Relaxed point defects in CaTiO3 (Pnma)

Each is one defect in a periodic cell, named by the atoms that it adds and removes. Nearby atoms may have rearranged, and its site needn't be the most stable one. Unless it was free, the lattice is the bulk crystal's, which may come from another functional.

Na in place of one Ca atom (Ca39NaO120Ti40, charge -1), relaxed in r2SCAN:
200
Lattice="5.4512 7.6238 -10.7234 5.4512 -7.6238 -10.7234 -10.9023 7.6238 -5.3617" pbc="T T T"
O 2.832 5.709 -24.534
Ca -0.231 5.72 -24.083
O 1.14 4.115 -23.007
O 1.175 7.269 -22.984
O 3.868 4.116 -22.566
O -1.578 7.32 -22.569
Ca 2.492 5.722 -21.498
Ti 0.005 7.645 -21.466
Ca 8.419 1.906 -21.398
Ti -0.004 3.82 -21.442
Ti 5.452 3.812 -21.446
Ca -2.487 9.53 -21.407
O 0.097 5.715 -21.034
O 7.03 0.309 -20.327
O 1.581 3.505 -20.325
O 7.029 3.503 -20.326
O 1.588 7.927 -20.324
O 9.74 0.283 -19.905
O -1.149 3.504 -19.885
O 4.306 3.505 -19.888
O -1.141 7.924 -19.888
O -2.628 5.719 -19.18
O 2.831 5.718 -19.176
Ti 8.2 0.014 -18.776
Ca 0.228 1.906 -18.813
Ca 5.681 1.906 -18.815
Ti -2.733 3.813 -18.761
Ti 2.72 3.813 -18.764
Ti -2.722 7.623 -18.768
Ca 0.233 9.53 -18.824
Ti -2.722 11.437 -18.768
Ca -0.233 5.719 -18.721
O 2.624 1.907 -18.354
O 8.049 1.907 -18.356
O -2.823 9.53 -18.355
O -2.829 1.907 -18.348
O -4.314 4.119 -17.651
O 1.145 -0.307 -17.647
O 6.595 -0.308 -17.639
O 1.145 4.12 -17.646
O 6.595 4.121 -17.638
O -4.307 7.321 -17.648
O 1.144 7.318 -17.646
O -4.306 11.74 -17.647
O 3.87 -0.307 -17.206
O -1.582 4.124 -17.21
O 3.871 4.119 -17.207
O -1.583 7.316 -17.206
O -0.11 1.906 -16.497
O 5.349 1.906 -16.495
O -0.103 9.53 -16.504
Ca 2.49 -1.903 -16.134
Ca 7.95 -1.903 -16.138
Ti -5.446 0.014 -16.058
Ti -0.011 0.001 -16.075
Ti 5.459 -0.001 -16.094
Ti -5.444 3.799 -16.061
Ti -0.012 3.811 -16.076
Ti 5.46 3.814 -16.095
Ca -2.962 5.713 -16.125
Ca 2.49 5.715 -16.134
Ti 0.001 7.625 -16.084
Ca -2.505 1.907 -16.024
Ca 2.961 1.908 -16.037
Ca -2.495 9.53 -16.035
O 5.556 -1.907 -15.67
O -5.36 5.725 -15.681
O 0.103 5.721 -15.675
O 5.556 5.72 -15.67
O -5.36 13.338 -15.681
O 7.032 -4.123 -14.966
O -3.837 0.248 -14.997
O 1.583 0.308 -14.967
O 7.036 0.311 -14.965
O 1.582 3.506 -14.967
O 7.036 3.501 -14.965
O -3.839 3.564 -14.996
O -3.871 7.931 -14.967
O 1.581 7.934 -14.965
O -3.872 11.13 -14.967
O -1.137 0.298 -14.53
O 4.308 0.308 -14.524
O -1.138 3.514 -14.531
O 4.307 3.505 -14.525
O -1.144 7.935 -14.529
O -1.145 11.125 -14.53
O 2.829 -1.905 -13.817
O -2.62 5.726 -13.811
O 2.829 5.719 -13.817
Ca 5.686 1.906 -13.456
Ca 0.227 9.53 -13.453
Ti 2.727 -3.809 -13.399
Ca -0.246 -1.891 -13.357
Ca 5.219 -1.906 -13.351
Ti -2.771 0.02 -13.404
Ti 2.726 0.002 -13.409
Na -5.28 1.911 -13.442
Ca 0.213 1.906 -13.448
Ti -2.77 3.796 -13.404
Ti 2.726 3.811 -13.409
Ca -5.682 5.718 -13.36
Ca -0.246 5.705 -13.357
Ca 5.219 5.72 -13.351
Ti -2.727 7.62 -13.404
Ti 2.727 7.623 -13.398
Ca -5.218 9.531 -13.444
Ti -2.727 11.443 -13.405
O -2.804 1.906 -13.017
O 2.618 1.906 -12.997
O -2.828 9.53 -12.995
O 1.14 -3.501 -12.286
O 1.146 -0.307 -12.283
O 1.147 4.121 -12.283
O -4.277 4.166 -12.26
O -4.312 7.322 -12.284
O 1.14 7.314 -12.287
O 3.871 -3.509 -11.852
O 3.871 7.322 -11.851
O -1.575 -0.302 -11.847
O 3.867 -0.304 -11.846
O -7.029 4.116 -11.846
O -1.574 4.114 -11.848
O 3.868 4.117 -11.847
O -7.035 7.32 -11.845
O -1.584 7.321 -11.842
O -7.035 11.74 -11.845
O 5.361 -5.717 -11.137
O -5.535 1.906 -11.101
O -0.1 1.906 -11.129
O 5.346 1.907 -11.138
O -5.553 9.53 -11.128
O -0.101 9.53 -11.136
Ca 2.502 -1.908 -10.767
Ca -2.959 5.714 -10.774
Ca 2.501 5.721 -10.767
Ti -0.009 -0.003 -10.732
Ti 5.451 -0.001 -10.724
Ca -2.505 1.908 -10.69
Ca 2.952 1.907 -10.678
Ti -5.446 3.793 -10.742
Ti -0.007 3.815 -10.732
Ti 5.451 3.813 -10.725
Ti -5.456 7.618 -10.719
Ti 0 7.625 -10.723
Ca -7.94 9.53 -10.678
Ca -2.496 9.532 -10.68
O 0.104 -1.907 -10.313
O -5.354 5.721 -10.31
O 0.103 5.72 -10.314
O 1.583 0.306 -9.602
O -3.864 3.509 -9.6
O 1.582 3.506 -9.602
O -3.869 7.931 -9.602
O 4.286 -4.092 -9.182
O -1.143 0.307 -9.163
O 4.307 0.31 -9.164
O -6.593 3.513 -9.164
O -1.143 3.506 -9.164
O 4.306 3.503 -9.164
O -6.6 7.933 -9.162
O -1.145 7.931 -9.164
O -8.079 5.718 -8.457
O -2.621 5.719 -8.453
O 2.821 -1.903 -8.445
O 2.821 5.717 -8.446
Ti 2.75 -3.826 -8.053
Ca 0.231 1.906 -8.094
Ca -0.225 -1.908 -7.998
Ti -2.725 0 -8.046
Ti 2.722 -0.002 -8.047
Ti -2.725 3.813 -8.045
Ti 2.722 3.814 -8.046
Ca -5.684 5.72 -7.997
Ca -0.225 5.722 -7.998
Ti -8.185 7.622 -8.036
Ti -2.731 7.623 -8.04
O -2.826 1.907 -7.63
O 2.62 1.907 -7.632
O 1.14 -0.305 -6.921
O -4.307 4.119 -6.922
O 1.14 4.118 -6.921
O -9.765 7.318 -6.929
O -1.583 -0.309 -6.482
O -7.033 4.121 -6.483
O -1.583 4.122 -6.482
O -7.034 7.313 -6.486
O -0.104 1.906 -5.775
Ca 2.499 -1.908 -5.416
Ti -0.001 0 -5.361
Ti -5.451 3.812 -5.361
Ti -0.001 3.812 -5.361
Ca -8.414 5.724 -5.401
Ca -2.494 1.907 -5.312
O -5.349 5.716 -4.952
O 1.581 0.312 -4.242
O -3.871 3.503 -4.241
O -1.146 0.312 -3.805
O -1.147 3.501 -3.806
Ca 0.23 1.906 -2.727
O -2.834 1.907 -2.268

Cd in place of one Ti atom (Ca16CdO48Ti15, atomic moments summing to 1.8 μB), loosely relaxed in r2SCAN:
80
Lattice="0 0 10.7234 -5.4512 -7.6238 5.3617 5.4512 -7.6238 5.3617" pbc="T T T"
Ti -2.72 -3.814 2.688
Ca -0.25 -1.904 2.798
O 1.15 -3.507 3.8
O -1.566 -3.517 4.231
O -0.078 -5.714 4.96
Ca -2.434 -5.668 5.385
Ca 2.95 -5.731 5.41
Ti 0.033 -3.816 5.356
O 0.108 -1.906 5.751
O 1.587 -7.336 6.478
O -3.72 -7.214 6.504
O 1.589 -4.112 6.478
O -1.106 -7.325 6.943
O -1.137 -4.101 6.917
O 4.275 -7.204 7.072
O -2.618 -9.525 7.638
O 2.851 -9.526 7.625
Ca 0.224 -5.709 7.998
Ti -2.721 -3.82 8.031
Ca -0.233 -9.537 8.082
Ti -2.697 -7.626 8.054
Ti 2.704 -7.63 8.059
Ca -0.274 -1.94 8.051
O -2.774 -5.699 8.492
O 2.585 -5.71 8.465
O -4.312 -7.909 9.15
O 1.177 -11.087 9.178
O 1.13 -7.948 9.166
O 1.147 -3.496 9.151
O -1.578 -11.084 9.595
O -1.578 -7.933 9.621
O 3.85 -7.927 9.637
O -1.557 -3.464 9.598
O -0.204 -13.222 10.154
O -0.094 -5.728 10.296
Ti -0.009 -11.42 10.727
Ca -2.955 -9.519 10.675
Ca 2.486 -9.541 10.663
Ti -5.443 -7.627 10.721
Ti 0.004 -7.626 10.726
Ti -0.003 -3.834 10.711
Ca -2.477 -5.718 10.792
Ca 2.958 -5.729 10.762
O 0.108 -9.519 11.151
O 0.23 -2.03 11.293
O -3.849 -7.327 11.811
O 1.583 -7.308 11.827
O 1.574 -11.776 11.851
O 1.591 -4.157 11.853
O -1.132 -11.751 12.292
O -1.125 -7.301 12.279
O 4.313 -7.336 12.298
O -1.165 -4.157 12.266
O -2.572 -9.538 12.972
O 2.78 -9.544 12.964
Ca 0.282 -13.314 13.393
Ti -2.72 -11.436 13.411
Ti -2.697 -7.628 13.396
Ti 2.711 -7.628 13.384
Ca 0.24 -5.714 13.359
Ca -0.212 -9.547 13.451
O -2.843 -5.72 13.815
O 2.625 -5.717 13.813
O -4.276 -8.039 14.369
O 1.149 -11.147 14.534
O 1.107 -7.917 14.5
O 3.717 -8.018 14.949
O -1.58 -11.139 14.964
O -1.586 -7.91 14.969
O -0.11 -13.34 15.695
Ca -2.933 -9.529 16.044
Ti -0.009 -11.44 16.086
Ca 2.441 -9.58 16.055
Cd -5.447 -7.628 16.087
Ti 0.01 -7.627 16.084
O 0.079 -9.533 16.483
O 1.573 -11.727 17.212
O -1.143 -11.74 17.648
Ca 0.262 -13.349 18.643
Ti -2.719 -11.44 18.759

Cd in place of one Ti atom (Ca16CdO48Ti15, charge +2), loosely relaxed in r2SCAN:
80
Lattice="0 0 10.7234 -5.4512 -7.6238 5.3617 5.4512 -7.6238 5.3617" pbc="T T T"
Ca -0.323 -1.895 2.958
O 1.184 -3.453 3.847
O -1.584 -3.59 4.224
O -0.002 -5.684 4.986
Ca 2.683 -5.665 5.285
Ti 0.004 -7.58 5.406
Ca -2.429 -5.655 5.376
Ti -0.005 -3.789 5.393
O 0.036 -1.889 5.675
O 1.601 -7.354 6.503
O 1.543 -4.05 6.517
O -3.696 -7.067 6.608
O -1.076 -7.283 6.932
O -1.15 -4.056 6.924
O 4.304 -7.612 7.11
O -2.506 -9.457 7.683
O 2.649 -9.606 7.78
Ti -2.7 -7.601 8.049
Ca 0.256 -5.706 7.958
Ca -0.208 -1.911 7.962
Ca -0.114 -9.552 8.058
Ti 2.726 -7.592 8.085
Ti -2.675 -11.362 8.155
O 2.611 -5.74 8.463
O -2.699 -5.597 8.583
O 1.15 -3.56 9.143
O 1.11 -7.953 9.203
O -4.291 -7.866 9.171
O 1.055 -11.373 9.253
O -1.581 -11.131 9.641
O -1.51 -3.147 9.609
O -1.578 -7.908 9.66
O 3.826 -7.887 9.688
O -0.153 -5.692 10.271
Ti -0.097 -3.874 10.516
Ca 2.505 -9.536 10.631
Ca -3.002 -9.47 10.665
Ti -0.052 -7.605 10.696
Ti 5.421 -7.592 10.735
Ti -0.019 -11.308 10.803
Ca 2.986 -5.67 10.765
Ca -2.57 -5.803 10.855
Cd 0.175 -0.318 10.859
O 0.128 -9.558 11.195
O 0.763 -2.478 11.652
O 1.561 -7.258 11.773
O 1.544 -11.794 11.9
O -3.893 -7.419 11.878
O 1.469 -3.797 11.863
O -1.175 -12.01 12.156
O -1.24 -4.147 12.211
O -1.117 -7.328 12.271
O 4.31 -7.273 12.279
O -2.437 -9.613 12.91
O 2.816 -9.447 12.958
Ti -2.658 -11.438 13.334
Ti 2.635 -7.594 13.252
Ca 0.221 -13.44 13.374
Ti 2.683 -11.44 13.415
Ti -2.741 -7.684 13.436
Ca 0.112 -5.692 13.387
Ti -2.707 -3.851 13.366
Ca -0.157 -9.425 13.517
O 2.467 -5.578 13.557
O -2.861 -5.791 13.786
O -4.116 -8.295 14.497
O 1.225 -7.859 14.544
O 1.207 -11.041 14.56
O -1.509 -11.189 14.872
O -1.484 -7.867 14.933
O 3.802 -7.522 14.926
O -0.049 -13.324 15.701
Ti 0.022 -11.425 16.06
Ca -2.622 -9.543 16.058
Ca 2.424 -9.425 16.12
O 0.05 -9.506 16.445
O 1.531 -11.723 17.22
O -1.203 -11.66 17.568
Ca 0.247 -13.284 18.563
O -0.806 -13.907 20.457

Cd in place of one Ti atom (Ca16CdO48Ti15, charge +4), loosely relaxed in r2SCAN:
80
Lattice="0 0 10.7234 -5.4512 -7.6238 5.3617 5.4512 -7.6238 5.3617" pbc="T T T"
Ca -0.293 -1.917 2.963
O 1.199 -3.488 3.865
O -1.566 -3.604 4.207
O 0.024 -5.694 5.017
Ca 2.599 -5.622 5.27
Ti 0 -7.591 5.391
Ca -2.425 -5.616 5.378
Ti -0.017 -3.783 5.389
O 0.034 -1.885 5.658
O 1.631 -7.378 6.489
O 1.529 -4.013 6.531
O -3.725 -7.106 6.552
O -1.105 -7.3 6.917
O -1.156 -4.047 6.919
O 4.411 -7.604 7.175
O -2.519 -9.46 7.689
O 2.678 -9.592 7.767
Ca -0.112 -9.594 8.047
Ca 0.221 -5.694 7.958
Ca -0.168 -1.935 7.953
Ti -2.673 -11.371 8.138
Ti -2.679 -7.632 8.102
Ti 2.666 -7.612 8.07
O 2.605 -5.752 8.432
O -2.706 -5.63 8.51
O 1.112 -7.953 9.183
O -4.27 -7.865 9.178
O 1.143 -3.585 9.156
O 1.072 -11.359 9.25
O -1.579 -11.155 9.622
O 3.852 -7.858 9.648
O -1.51 -3.181 9.595
O -0.852 -13.788 9.727
O -1.59 -7.915 9.661
O -0.149 -5.719 10.284
Ti -0.108 -3.887 10.535
Ca 2.523 -9.543 10.629
Ca -2.987 -9.508 10.705
Ti -0.059 -7.604 10.706
Ca 2.974 -5.668 10.747
Ti -0.021 -11.307 10.796
Ca -2.606 -5.779 10.823
Cd 0.159 -0.228 10.875
O 0.099 -9.553 11.183
O 0.742 -2.463 11.635
O 1.589 -7.339 11.734
O 1.537 -11.778 11.898
O -3.895 -7.421 11.907
O 1.449 -3.769 11.876
O -1.188 -11.965 12.163
O -1.264 -4.153 12.199
O -1.119 -7.332 12.275
O 4.299 -7.291 12.264
O -2.5 -9.584 12.991
O 2.83 -9.447 12.978
Ti 2.617 -7.586 13.223
Ca 0.226 -13.387 13.411
Ti -2.686 -11.464 13.357
Ti 2.689 -11.418 13.391
Ti -2.714 -7.65 13.434
Ca 0.082 -5.649 13.407
Ti -2.719 -3.841 13.369
Ca -0.157 -9.452 13.524
O 2.451 -5.602 13.526
O -2.864 -5.792 13.8
O 1.21 -11.075 14.559
O -4.127 -8.273 14.574
O 1.278 -7.858 14.561
O -1.514 -11.218 14.876
O -1.459 -7.857 14.921
O 3.981 -7.487 14.964
O -0.024 -13.332 15.731
Ti -0.002 -15.221 16.1
Ti 0.006 -11.427 16.056
Ca -2.622 -9.552 16.055
Ca 2.399 -9.491 16.111
O 0.043 -9.51 16.432
O 1.525 -11.697 17.227
O -1.216 -11.664 17.563
Ca 0.25 -13.265 18.536

Cd in place of one Ti atom (Ca16CdO48Ti15, charge -1, atomic moments summing to 0.9 μB), loosely relaxed in r2SCAN:
80
Lattice="0 0 10.7234 -5.4512 -7.6238 5.3617 5.4512 -7.6238 5.3617" pbc="T T T"
Ca -0.262 -1.894 2.794
O 1.138 -3.507 3.79
O -1.574 -3.519 4.231
O -0.088 -5.716 4.947
Ti -0.001 -0.004 5.345
Ca -2.44 -5.687 5.382
Ca 2.95 -5.728 5.402
Ti 0.02 -3.817 5.358
O 0.109 -1.911 5.749
O 1.596 -7.337 6.461
O -3.683 -7.214 6.528
O 1.583 -4.123 6.474
O -1.143 -4.115 6.91
O -1.069 -7.337 6.953
O 4.261 -7.2 7.091
O -2.617 -9.534 7.629
O 2.844 -9.531 7.631
Ti -2.707 -7.597 8.024
Ti 2.715 -7.609 8.039
Ca 0.222 -5.713 7.997
Ti 2.73 -3.817 8.031
Ca -0.244 -9.519 8.088
Ca -0.295 -1.923 8.051
O -2.767 -5.694 8.513
O 2.551 -5.7 8.493
O -4.317 -7.916 9.145
O 1.159 -11.094 9.169
O 1.123 -7.948 9.159
O 1.133 -3.471 9.15
O -1.593 -11.093 9.595
O -1.566 -7.941 9.62
O 3.843 -7.931 9.644
O -1.572 -3.455 9.591
O -0.222 -13.228 10.141
O -0.104 -5.719 10.292
Ca 2.459 -9.53 10.636
Ti -0.002 -11.423 10.715
Ca -2.961 -9.506 10.656
Ti 0 -7.624 10.72
Ti 0.001 -3.821 10.693
Ca -2.469 -5.718 10.792
Ca 2.946 -5.746 10.778
O 0.095 -9.536 11.146
O 0.207 -2.029 11.297
O 1.56 -11.809 11.841
O -3.846 -7.319 11.791
O 1.566 -7.318 11.814
O 1.585 -4.162 11.844
O -1.142 -11.779 12.291
O -1.128 -7.306 12.279
O 4.317 -7.339 12.285
O -1.169 -4.161 12.271
O -2.556 -9.552 12.945
O 2.761 -9.567 12.919
Ca 0.248 -5.737 13.344
Ca 0.293 -13.328 13.383
Ti 2.715 -11.431 13.388
Ca -0.221 -9.532 13.437
Ti -2.73 -7.644 13.385
Ti 2.715 -7.629 13.408
Ti -2.723 -3.82 13.391
Ti 2.718 -3.805 13.39
O -2.847 -5.722 13.812
O 2.619 -5.721 13.811
O -4.267 -8.049 14.347
O 1.136 -11.141 14.523
O 1.072 -7.92 14.485
O 3.684 -8.063 14.894
O -1.592 -11.129 14.964
O -1.6 -7.914 14.976
O -0.119 -13.34 15.683
Ca -2.961 -9.512 16.034
Ti -0.025 -11.436 16.081
Ca 2.433 -9.569 16.057
Ti -0.002 -7.631 16.068
Cd 5.442 -7.629 16.077
O 0.081 -9.538 16.491
O 1.571 -11.736 17.199
O -1.147 -11.749 17.643
Ca 0.262 -13.352 18.64

Cd in place of one Ti atom (Ca16CdO48Ti15, charge +1, atomic moments summing to 0.9 μB), loosely relaxed in r2SCAN:
80
Lattice="0 0 10.7234 -5.4512 -7.6238 5.3617 5.4512 -7.6238 5.3617" pbc="T T T"
Ca -0.13 -1.826 2.65
O 1.082 -3.495 3.771
O -1.586 -3.544 4.225
O -0.078 -5.708 4.992
Ti 0.023 -3.798 5.314
Ca -2.441 -5.666 5.398
Ca 2.943 -5.695 5.4
O 0.059 -1.913 5.761
O 1.597 -4.073 6.424
O 1.595 -7.362 6.458
O -3.771 -7.134 6.581
O -1.163 -4.092 6.917
O -1.131 -7.355 6.96
O 4.337 -7.265 7.138
O 2.926 -9.521 7.598
O -2.751 -9.482 7.712
Ca 0.253 -5.717 7.923
Ti 2.754 -7.605 8.042
Ti -2.694 -3.829 8.041
Ti 2.718 -3.806 8.011
Ca -0.322 -2.025 8.018
Ti -2.714 -11.431 8.086
Ti 2.734 -11.371 8.051
Ca -0.27 -9.507 8.074
Ti -2.696 -7.585 8.056
O 2.6 -5.731 8.423
O -2.812 -5.671 8.523
O 1.097 -3.684 9.05
O 1.191 -10.993 9.142
O 1.129 -7.957 9.147
O -4.326 -7.871 9.242
O -1.63 -10.998 9.573
O -1.577 -3.457 9.587
O -1.603 -7.906 9.652
O 3.831 -7.912 9.675
O -0.222 -13.089 9.995
O -0.152 -5.754 10.233
Cd -0.016 -15.024 10.719
Ti 0.007 -11.42 10.693
Ca 2.501 -9.56 10.683
Ca -2.97 -9.495 10.701
Ti 0.06 -7.661 10.66
Ti 5.423 -7.658 10.726
Ca 2.964 -5.718 10.744
Ti 0.043 -3.975 10.666
Ca -2.534 -5.729 10.787
O 0.475 -2.009 10.965
O 0.077 -9.483 11.145
O 1.546 -11.751 11.838
O 1.554 -7.274 11.823
O 1.551 -4.195 11.837
O -3.93 -7.374 11.994
O -1.155 -11.75 12.237
O -1.131 -4.094 12.227
O 4.282 -7.315 12.329
O -1.137 -7.229 12.295
O 2.734 -9.525 12.988
O -2.625 -9.507 13.055
Ti -2.552 -7.565 13.331
Ca 0.253 -13.283 13.439
Ca -0.173 -9.575 13.417
Ti 2.733 -7.618 13.393
Ca 0.28 -5.668 13.368
O -2.939 -5.741 13.845
O 2.605 -5.685 13.837
O 1.132 -11.137 14.535
O 1.058 -7.902 14.494
O -1.549 -11.221 14.904
O 3.721 -7.984 14.952
O -1.658 -7.845 14.998
O -4.449 -8.963 15.118
O -0.077 -13.335 15.795
Ti 0.025 -11.436 16.044
Ca 2.443 -9.56 16.033
Ti 0.036 -7.603 16.054
Ca -2.564 -9.617 16.195
O -0.002 -9.518 16.449
O 1.572 -11.681 17.202
O -1.216 -11.622 17.615
Ca 0.225 -13.225 18.521

Cd in place of one Ti atom (Ca16CdO48Ti15, charge +3, atomic moments summing to 0.9 μB), loosely relaxed in r2SCAN:
80
Lattice="0 0 10.7234 -5.4512 -7.6238 5.3617 5.4512 -7.6238 5.3617" pbc="T T T"
Ca -0.311 -1.908 2.962
O 1.189 -3.474 3.853
O -1.578 -3.602 4.223
O 0.013 -5.69 5.005
Ca 2.632 -5.642 5.295
Ti 0.005 -7.589 5.406
Ca -2.431 -5.649 5.373
Ti -0.009 -3.79 5.391
O 0.028 -1.889 5.662
O 1.608 -7.371 6.506
O 1.535 -4.025 6.53
O -3.719 -7.089 6.578
O -1.099 -7.287 6.925
O -1.154 -4.057 6.923
O 4.342 -7.622 7.123
O -2.509 -9.461 7.686
O 2.655 -9.604 7.792
Ca 0.244 -5.706 7.96
Ca -0.176 -1.935 7.953
Ti -2.67 -11.374 8.15
Ca -0.102 -9.58 8.055
Ti -2.686 -7.624 8.079
Ti 2.71 -7.603 8.087
O 2.612 -5.747 8.444
O -2.705 -5.619 8.552
O -4.286 -7.867 9.173
O 1.107 -7.945 9.193
O 1.159 -3.57 9.156
O 1.062 -11.385 9.256
O -1.576 -11.145 9.633
O -1.504 -3.155 9.603
O -1.589 -7.915 9.661
O 3.83 -7.874 9.681
O -0.151 -5.704 10.278
Ti -0.099 -3.879 10.522
Ca 2.515 -9.541 10.634
Ca -2.999 -9.496 10.684
Ti -0.056 -7.607 10.695
Ti 5.426 -7.598 10.737
Ca 2.986 -5.669 10.749
Ti -0.018 -11.309 10.805
Ca -2.586 -5.795 10.844
Cd 0.17 -0.3 10.871
O 0.12 -9.555 11.184
O 0.764 -2.479 11.651
O 1.574 -7.295 11.76
O 1.544 -11.786 11.901
O -3.891 -7.433 11.888
O 1.467 -3.792 11.867
O -1.181 -12.001 12.154
O -1.244 -4.144 12.207
O -1.115 -7.328 12.269
O 4.31 -7.28 12.287
O -2.448 -9.604 12.942
O 2.829 -9.45 12.971
Ti 2.632 -7.593 13.225
Ti -2.66 -11.445 13.343
Ca 0.22 -13.423 13.39
Ti 2.688 -11.438 13.406
Ti -2.726 -7.68 13.436
Ca 0.099 -5.674 13.401
Ti -2.707 -3.854 13.369
Ca -0.143 -9.433 13.517
O 2.465 -5.598 13.555
O -2.85 -5.795 13.782
O -4.127 -8.274 14.528
O 1.213 -11.055 14.565
O 1.268 -7.858 14.564
O -1.504 -11.205 14.873
O -1.464 -7.866 14.923
O 3.896 -7.484 14.97
O -0.035 -13.331 15.719
Ti 0.02 -11.431 16.057
Ca -2.615 -9.549 16.056
Ca 2.41 -9.469 16.129
O 0.043 -9.51 16.442
O 1.531 -11.711 17.226
O -1.206 -11.666 17.57
Ca 0.263 -13.286 18.544
O -0.828 -13.849 20.457

V in place of one Ti atom (Ca16O48Ti15V, charge -1, atomic moments summing to 1.9 μB), loosely relaxed in r2SCAN:
80
Lattice="0 0 10.7234 -5.4512 -7.6238 5.3617 5.4512 -7.6238 5.3617" pbc="T T T"
Ti 2.727 -3.812 2.68
Ca -0.233 -1.902 2.701
O 1.138 -3.492 3.797
O -1.585 -3.495 4.245
O -0.111 -5.72 4.936
Ca -2.496 -5.718 5.412
Ca 2.99 -5.732 5.408
Ti 0.002 -3.813 5.361
Ti 0.001 0 5.36
O 0.113 -1.906 5.793
O -3.857 -7.337 6.489
O 1.586 -7.312 6.475
O 1.591 -4.132 6.469
O -1.141 -7.308 6.919
O 4.303 -7.338 6.936
O -1.136 -4.13 6.925
O -2.61 -9.538 7.619
O 2.825 -9.535 7.622
Ti -2.732 -7.624 8.03
Ti 2.741 -7.622 8.035
Ca 0.245 -5.721 8.009
Ti -2.725 -3.812 8.042
Ti 2.727 -3.813 8.042
Ca -0.234 -9.522 8.101
Ca -0.228 -1.903 8.112
O -2.842 -5.72 8.451
O 2.641 -5.718 8.453
O 1.139 -3.528 9.145
O 1.145 -11.121 9.151
O -4.312 -7.945 9.16
O 1.146 -7.927 9.157
O -1.588 -11.122 9.6
O -1.585 -7.933 9.598
O 3.87 -7.944 9.609
O -1.594 -3.522 9.603
O -0.091 -13.293 10.332
O -0.106 -5.731 10.312
Ti 0.003 -11.452 10.708
Ca -2.95 -9.527 10.671
Ca 2.478 -9.527 10.682
Ti 0.003 -7.625 10.723
Ti 0 -3.794 10.737
V 0.002 -0.001 10.723
Ca -2.479 -5.721 10.763
Ca 2.955 -5.724 10.771
O 0.107 -9.518 11.134
O 0.094 -1.957 11.115
O 1.597 -11.728 11.842
O -3.869 -7.308 11.836
O 1.586 -7.313 11.846
O 1.591 -4.13 11.844
O -1.136 -11.723 12.3
O -1.144 -7.321 12.286
O 4.314 -7.305 12.285
O -1.142 -4.13 12.293
O -2.639 -9.531 12.99
O 2.845 -9.53 12.992
Ca 0.23 -13.348 13.335
Ca 0.236 -5.727 13.348
Ca -0.243 -9.528 13.435
Ti -2.74 -7.628 13.411
Ti 2.736 -7.626 13.416
Ti -2.724 -3.814 13.403
O -2.823 -5.715 13.822
O 2.613 -5.712 13.825
O 1.137 -11.119 14.52
O -4.302 -7.911 14.507
O 1.142 -7.942 14.526
O -1.589 -11.117 14.976
O -1.585 -7.939 14.97
O 3.859 -7.911 14.955
O -0.111 -13.343 15.651
Ca -2.99 -9.517 16.038
Ca 2.5 -9.532 16.031
Ti 0.001 -11.438 16.083
Ti 0.001 -7.624 16.083
O 0.112 -9.53 16.51
O 1.586 -11.753 17.199
O -1.136 -11.758 17.647
Ca 0.236 -13.347 18.743

V in place of one Ti atom (Ca16O48Ti15V, charge -3, atomic moments summing to 3.6 μB), loosely relaxed in r2SCAN:
80
Lattice="0 0 10.7234 -5.4512 -7.6238 5.3617 5.4512 -7.6238 5.3617" pbc="T T T"
Ca -0.238 -1.893 2.694
O 1.125 -3.491 3.781
O -1.601 -3.486 4.259
O -0.124 -5.716 4.93
Ca -2.489 -5.736 5.418
Ca 3.007 -5.748 5.398
Ti 0.001 -3.812 5.364
Ti 0.001 -0.001 5.36
O 0.119 -1.907 5.803
O -3.82 -7.332 6.504
O 1.588 -7.296 6.466
O 1.606 -4.147 6.46
O -1.115 -7.308 6.94
O -1.122 -4.133 6.94
O 4.295 -7.326 6.967
O -2.609 -9.54 7.629
O 2.823 -9.537 7.619
Ti -2.738 -7.618 8.017
Ti 2.759 -7.617 8.034
Ca 0.255 -5.73 8.005
Ti -2.724 -3.813 8.041
Ti 2.727 -3.813 8.041
Ca -0.252 -9.514 8.09
Ca -0.257 -1.89 8.115
O -2.831 -5.715 8.469
O 2.628 -5.715 8.478
O 1.124 -11.124 9.134
O 1.124 -7.936 9.146
O 1.129 -3.509 9.131
O -4.318 -7.946 9.158
O -1.599 -11.127 9.621
O 3.853 -7.951 9.622
O -1.59 -7.941 9.627
O -1.609 -3.512 9.621
O -0.088 -13.311 10.333
O -0.109 -5.723 10.299
Ti 0.002 -11.46 10.714
Ca -2.974 -9.527 10.656
Ca 2.46 -9.523 10.68
Ti 0.001 -7.624 10.723
Ti -0.001 -3.791 10.731
V 0.001 -0.001 10.722
Ca -2.456 -5.727 10.765
Ca 2.976 -5.722 10.79
O 0.112 -9.527 11.144
O 0.09 -1.939 11.111
O 1.611 -11.736 11.823
O -3.852 -7.298 11.822
O 1.593 -7.31 11.817
O 1.602 -4.121 11.823
O -1.127 -11.74 12.314
O -1.122 -7.314 12.299
O 4.321 -7.303 12.286
O -1.122 -4.126 12.311
O -2.626 -9.534 12.967
O 2.833 -9.535 12.976
Ca 0.258 -13.359 13.328
Ca -0.253 -9.519 13.439
Ti -2.758 -7.632 13.41
Ti 2.741 -7.631 13.427
Ca 0.253 -5.735 13.353
Ti -2.724 -3.813 13.403
Ti 2.727 -3.813 13.403
O -2.822 -5.713 13.826
O 2.61 -5.71 13.817
O 1.124 -11.117 14.504
O -4.293 -7.924 14.478
O 1.117 -7.941 14.505
O 3.822 -7.919 14.942
O -1.605 -11.103 14.985
O -1.587 -7.953 14.978
O -0.117 -13.343 15.642
Ca -3.003 -9.502 16.047
Ca 2.49 -9.514 16.028
Ti 0.001 -11.437 16.081
Ti 0.001 -7.625 16.084
O 0.125 -9.533 16.514
O 1.602 -11.764 17.185
O -1.122 -11.759 17.663
Ca 0.24 -13.357 18.752
